Relaxed structures: I4/mmm TiAl3(001) on P6/mmm HfB2(0001)

3 cells of TiAl3(001) on 5 of HfB2(0001), with [110] along [1-100]; the film is strained by +0.6% and −3.2% in the plane and +0.5% along its normal. The learned potential PET-MAD placed the film on the substrate, for up to three pairs of terminations. DFT then relaxed up to 6 Å on each side of the interface, with the rest of the substrate held and the rest of the film rigid, and the same atoms of each slab alone.

The interface (27 Al, 40 B, 20 Hf and 9 Ti atoms), relaxed in r2SCAN+rVV10:
96
Lattice="0 5.4261 0 -7.8319 -2.7131 0 0 0 38.4" pbc="T T F"
Hf -6.267 0.001 6.919
Hf -3.135 0.001 6.919
Hf -0.002 0.001 6.919
Hf -4.701 2.714 6.919
Hf -1.568 2.714 6.919
B -6.268 -1.81 8.634
B -4.702 -0.906 8.633
B -4.702 0.903 8.634
B -1.569 0.903 8.634
B -6.268 1.807 8.633
B -3.135 1.807 8.633
B -0.003 1.807 8.633
B -3.135 3.616 8.634
B -0.003 3.616 8.634
B -1.569 4.52 8.633
Hf -6.267 0 10.34
Hf -3.134 0 10.34
Hf -0.002 0 10.34
Hf -4.701 2.713 10.34
Hf -1.568 2.713 10.34
B -6.266 -1.809 12.074
B -4.699 -0.904 12.074
B -4.699 0.904 12.074
B -1.566 0.904 12.074
B -6.266 1.809 12.074
B -3.133 1.809 12.074
B 0 1.809 12.074
B -3.133 3.617 12.074
B 0 3.617 12.074
B -1.566 4.522 12.074
Hf -6.266 0 13.812
Hf -3.133 0 13.812
Hf 0 0 13.812
Hf -4.699 2.713 13.812
Hf -1.566 2.713 13.812
B -6.272 -1.81 15.546
B -7.825 -0.904 15.545
B -4.705 -0.908 15.544
B -7.828 0.902 15.547
B -4.706 0.905 15.545
B -1.561 0.906 15.544
B -6.27 1.809 15.547
B -3.131 1.81 15.53
B -3.135 3.615 15.531
B -1.56 4.519 15.544
Hf -3.133 -0.002 17.235
Hf -6.263 0 17.31
Hf -4.715 2.71 17.255
Hf -1.55 2.713 17.253
Hf -0.002 5.423 17.31
B -3.132 1.817 18.863
B -3.132 3.607 18.868
B -4.658 -0.94 19.029
B -4.658 0.933 19.029
B -1.608 0.935 19.03
B -1.607 4.491 19.017
B -6.27 -1.807 19.071
B -7.827 -0.914 19.069
B -7.831 0.906 19.07
B -6.27 1.799 19.072
Al -3.135 -0.011 20.612
Ti -5.966 -0.005 20.701
Ti -0.311 -0.018 20.701
Ti -3.146 2.7 20.934
Al -5.665 2.7 21.134
Al -0.621 2.69 21.123
Al -4.429 -1.344 23.039
Al -4.431 1.317 23.036
Al -1.855 1.321 23.038
Al -1.851 4.084 23.031
Al -7.056 -1.372 23.053
Al -7.059 1.34 23.05
Ti -3.141 -0.013 25.122
Ti -5.75 2.699 25.135
Ti -0.533 2.697 25.134
Al -5.755 -0.014 25.17
Al -0.527 -0.016 25.168
Al -3.141 2.699 25.18
Al -7.057 -1.372 27.283
Al -4.446 -1.373 27.282
Al -7.057 1.341 27.282
Al -4.446 1.341 27.283
Al -1.836 1.341 27.282
Al -1.836 4.054 27.283
Ti -5.753 -0.016 29.437
Al -3.144 -0.015 29.389
Ti -0.532 -0.016 29.437
Al -5.755 2.698 29.389
Ti -3.142 2.697 29.437
Al -0.533 2.698 29.389
Al -7.059 -1.37 31.502
Al -4.449 -1.368 31.506
Al -7.06 1.345 31.506
Al -4.448 1.343 31.502
Al -1.839 1.345 31.506
Al -1.838 4.056 31.502

The strained slab of I4/mmm TiAl3(001) alone (27 Al and 9 Ti atoms), relaxed in r2SCAN+rVV10:
36
Lattice="0 5.4261 0 -7.8319 -2.7131 0 0 0 24" pbc="T T F"
Al -3.129 -0.379 6.598
Al -5.739 2.335 6.608
Al -0.518 2.335 6.608
Ti -5.738 -0.377 6.72
Ti -3.127 2.334 6.717
Ti -0.521 5.048 6.721
Al -7.043 -1.741 8.829
Al -7.046 0.973 8.823
Al -4.434 0.985 8.831
Al -1.823 0.983 8.827
Al -4.433 3.698 8.828
Al -1.824 3.697 8.837
Al -5.74 -0.377 10.956
Ti -3.128 -0.376 11.003
Ti -5.739 2.336 11.004
Al -3.129 2.337 10.958
Ti -0.519 2.336 11.004
Al -0.517 5.049 10.958
Al -7.045 -1.733 13.134
Al -7.045 0.98 13.132
Al -4.434 0.98 13.134
Al -1.823 0.98 13.132
Al -4.434 3.693 13.132
Al -1.823 3.693 13.134
Al -3.131 -0.376 15.239
Al -5.742 2.337 15.239
Al -0.521 2.337 15.239
Ti -5.74 -0.377 15.288
Ti -3.13 2.336 15.288
Ti -0.519 5.049 15.288
Al -7.047 -1.731 17.353
Al -7.048 0.985 17.357
Al -4.436 0.982 17.353
Al -1.826 0.985 17.357
Al -4.437 3.698 17.357
Al -1.825 3.695 17.353

The interface (27 Al, 40 B, 20 Hf and 9 Ti atoms), relaxed in r2SCAN+rVV10:
96
Lattice="0 5.4261 0 -7.8319 -2.7131 0 0 0 38.4" pbc="T T F"
B -6.264 -1.812 6.697
B -7.828 -0.907 6.697
B -4.696 -0.907 6.697
B -7.831 0.901 6.697
B -4.698 0.901 6.697
B -1.565 0.901 6.697
B -6.262 1.806 6.697
B -3.129 1.806 6.697
B -3.131 3.614 6.697
B -1.563 4.519 6.697
Hf -6.266 -0.002 8.301
Hf -3.133 -0.002 8.301
Hf -4.7 2.711 8.301
Hf -1.567 2.711 8.301
Hf -0.001 5.424 8.301
B -6.265 -1.81 10.048
B -4.699 -0.906 10.049
B -4.699 0.902 10.048
B -1.566 0.902 10.048
B -6.266 1.807 10.049
B -3.133 1.807 10.049
B 0 1.807 10.049
B -3.132 3.616 10.048
B 0.001 3.616 10.048
B -1.566 4.52 10.049
Hf -6.266 0 11.77
Hf -3.133 0 11.77
Hf 0 0 11.77
Hf -4.699 2.713 11.77
Hf -1.566 2.713 11.77
B -6.266 -1.809 13.507
B -4.699 -0.904 13.507
B -4.699 0.904 13.507
B -1.566 0.904 13.507
B -6.266 1.809 13.507
B -3.133 1.809 13.507
B 0 1.809 13.507
B -3.133 3.617 13.507
B 0 3.617 13.507
B -1.566 4.522 13.507
Hf -6.263 0 15.239
Hf -3.133 0 15.245
Hf -0.002 0 15.239
Hf -4.701 2.713 15.245
Hf -1.565 2.713 15.245
B -6.274 -1.805 16.984
B -7.823 -0.907 16.984
B -4.698 -0.904 16.976
B -7.825 0.908 16.985
B -4.7 0.904 16.976
B -1.568 0.905 16.976
B -6.272 1.806 16.985
B -3.131 1.808 16.98
B -3.134 3.619 16.98
B -1.565 4.523 16.976
Hf -4.729 2.715 18.639
Hf -1.535 2.713 18.639
Hf -6.221 0.001 18.709
Hf -3.133 0.001 18.686
Hf -0.044 0 18.709
Al -7.051 -1.355 21.101
Al -4.424 -1.323 21.059
Al -4.425 1.329 21.059
Al -1.846 1.326 21.059
Al -7.051 1.358 21.103
Al -1.845 4.1 21.059
Ti -5.763 0.003 23.148
Ti -0.507 0.001 23.148
Al -3.135 0.002 23.151
Al -5.734 2.716 23.212
Ti -3.135 2.715 23.173
Al -0.537 2.714 23.212
Al -7.051 -1.355 25.309
Al -4.438 -1.352 25.306
Al -7.051 1.359 25.306
Al -4.438 1.36 25.309
Al -1.832 1.356 25.307
Al -1.832 4.07 25.309
Ti -3.135 0.002 27.438
Ti -5.745 2.715 27.438
Ti -0.524 2.715 27.438
Al -5.747 0.002 27.498
Al -0.526 0.002 27.498
Al -3.137 2.715 27.498
Al -7.052 -1.355 29.644
Al -4.441 -1.355 29.645
Al -7.052 1.358 29.645
Al -4.441 1.358 29.644
Al -1.831 1.358 29.645
Al -1.831 4.071 29.644
Ti -5.748 -0.001 31.713
Ti -0.527 -0.001 31.713
Ti -3.138 2.712 31.713
Al -3.139 -0.001 31.803
Al -5.749 2.712 31.803
Al -0.528 2.712 31.803

The strained slab of I4/mmm TiAl3(001) alone (27 Al and 9 Ti atoms), relaxed in r2SCAN+rVV10:
36
Lattice="0 5.4261 0 -7.8319 -2.7131 0 0 0 24" pbc="T T F"
Al -7.047 -1.35 6.674
Al -4.436 -1.35 6.674
Al -7.047 1.363 6.674
Al -4.436 1.363 6.674
Al -1.825 1.363 6.674
Al -1.825 4.076 6.674
Ti -5.742 0.007 8.697
Ti -0.52 0.007 8.697
Ti -3.131 2.72 8.697
Al -3.131 0.007 8.78
Al -5.742 2.72 8.78
Al -0.52 2.72 8.78
Al -4.437 -1.351 10.858
Al -7.048 -1.35 10.862
Al -7.048 1.362 10.858
Al -4.438 1.363 10.862
Al -1.827 1.362 10.858
Al -1.827 4.076 10.862
Al -5.746 0.006 13.042
Ti -3.133 0.006 12.981
Al -0.524 0.006 13.042
Ti -5.744 2.719 12.981
Al -3.135 2.719 13.042
Ti -0.522 2.719 12.981
Al -7.05 -1.351 15.188
Al -4.439 -1.351 15.188
Al -7.05 1.362 15.188
Al -4.439 1.362 15.188
Al -1.829 1.362 15.188
Al -1.829 4.075 15.188
Ti -5.747 0.003 17.257
Al -3.137 0.003 17.346
Ti -0.525 0.003 17.257
Al -5.748 2.716 17.346
Ti -3.136 2.716 17.257
Al -0.526 2.716 17.346

The interface (27 Al, 40 B, 20 Hf and 9 Ti atoms), relaxed in r2SCAN+rVV10:
96
Lattice="0 5.4261 0 -7.8319 -2.7131 0 0 0 38.4" pbc="T T F"
B -6.264 -1.812 6.679
B -7.828 -0.907 6.68
B -4.696 -0.907 6.68
B -7.831 0.901 6.679
B -4.698 0.901 6.679
B -1.565 0.901 6.679
B -6.262 1.806 6.68
B -3.129 1.806 6.68
B -3.131 3.614 6.679
B -1.563 4.519 6.68
Hf -6.266 -0.002 8.283
Hf -3.133 -0.002 8.283
Hf -4.7 2.711 8.283
Hf -1.567 2.711 8.283
Hf -0.001 5.424 8.283
B -6.265 -1.81 10.031
B -4.699 -0.906 10.031
B -4.699 0.902 10.031
B -1.566 0.902 10.031
B -6.266 1.807 10.031
B -3.133 1.807 10.031
B 0 1.807 10.031
B -3.132 3.616 10.031
B 0.001 3.616 10.031
B -1.566 4.52 10.031
Hf -6.266 0 11.752
Hf -3.133 0 11.752
Hf 0 0 11.752
Hf -4.699 2.713 11.752
Hf -1.566 2.713 11.752
B -6.266 -1.809 13.49
B -4.699 -0.904 13.49
B -4.699 0.904 13.49
B -1.566 0.904 13.49
B -6.266 1.809 13.49
B -3.133 1.809 13.49
B 0 1.809 13.49
B -3.133 3.617 13.49
B 0 3.617 13.49
B -1.566 4.522 13.49
Hf -6.264 -0.001 15.223
Hf -3.132 -0.001 15.217
Hf 0 0 15.218
Hf -4.702 2.712 15.222
Hf -1.566 2.713 15.225
B -6.268 -1.81 16.968
B -7.83 -0.906 16.963
B -4.694 -0.907 16.963
B -7.827 0.905 16.962
B -4.696 0.903 16.968
B -1.568 0.905 16.955
B -6.268 1.806 16.962
B -3.133 1.808 16.964
B -3.141 3.617 16.963
B -1.568 4.521 16.964
Hf -1.563 2.732 18.631
Hf -6.246 -0.014 18.664
Hf -3.114 0.003 18.689
Hf -0.019 0.001 18.684
Hf -4.724 2.695 18.667
Al -6.781 -1.399 21.133
Al -4.198 1.311 21.135
Al -1.573 4.149 21.095
Ti -4.173 -1.367 21.179
Ti -6.806 1.347 21.177
Ti -1.574 1.369 21.154
Al -5.487 0.02 23.304
Al -2.877 -0.016 23.311
Al -0.269 -0.016 23.308
Al -5.492 2.735 23.308
Al -2.88 2.701 23.297
Al -0.266 2.699 23.302
Al -4.184 -1.355 25.423
Al -1.574 1.345 25.416
Al -6.794 1.358 25.424
Ti -6.794 -1.353 25.467
Ti -4.184 1.361 25.47
Ti -1.573 4.053 25.46
Al -5.489 -0.003 27.593
Al -2.878 -0.003 27.595
Al -0.268 -0.003 27.593
Al -5.489 2.71 27.595
Al -2.878 2.71 27.593
Al -0.268 2.71 27.595
Al -6.797 -1.359 29.7
Ti -4.185 -1.36 29.749
Ti -6.795 1.353 29.749
Al -4.186 1.354 29.7
Ti -1.574 1.353 29.749
Al -1.576 4.068 29.7
Al -5.492 0.002 31.817
Al -2.88 -0.001 31.814
Al -0.271 0.002 31.817
Al -5.491 2.712 31.814
Al -2.881 2.715 31.817
Al -0.27 2.712 31.814
